Relaxed crystal structures

Co3ZnH (Pm-3m), relaxed in PBEsol:
{"group": "Pm-3m", "cell": {"a": 3.576}, "sites": [["Co", "3c", 0, 0.5, 0.5], ["Zn", "1a", 0, 0, 0], ["H", "1b", 0.5, 0.5, 0.5]]}

Co3PtH (Pm-3m), relaxed in PBEsol:
{"group": "Pm-3m", "cell": {"a": 3.641}, "sites": [["Co", "3c", 0, 0.5, 0.5], ["Pt", "1a", 0, 0, 0], ["H", "1b", 0.5, 0.5, 0.5]]}

Co3ZnH (P3m1), relaxed in PBEsol:
{"group": "P3m1", "cell": {"a": 2.548, "c": 8.133}, "sites": [["Zn", "1a", 0, 0, 0], ["Co", "1b", "1/3", "2/3", 0.2571], ["Co", "1a", 0, 0, 0.4906], ["Co", "1b", "1/3", "2/3", 0.7459], ["H", "1c", "2/3", "1/3", 0.6293]]}

Co3ZnH (R3m), relaxed in PBEsol:
{"group": "R3m", "cell": {"a": 2.539, "c": 24.54}, "sites": [["Zn", "3a", 0, 0, 0], ["Co", "3a", 0, 0, 0.7521], ["Co", "3a", 0, 0, 0.4965], ["Co", "3a", 0, 0, 0.2491], ["H", "3a", 0, 0, 0.8772]]}

Co3ZnH (P4/mmm), relaxed in PBEsol:
{"group": "P4/mmm", "cell": {"a": 2.53, "c": 7.143}, "sites": [["Zn", "1a", 0, 0, 0], ["Co", "2h", 0.5, 0.5, 0.2531], ["Co", "1b", 0, 0, 0.5], ["H", "1d", 0.5, 0.5, 0.5]]}
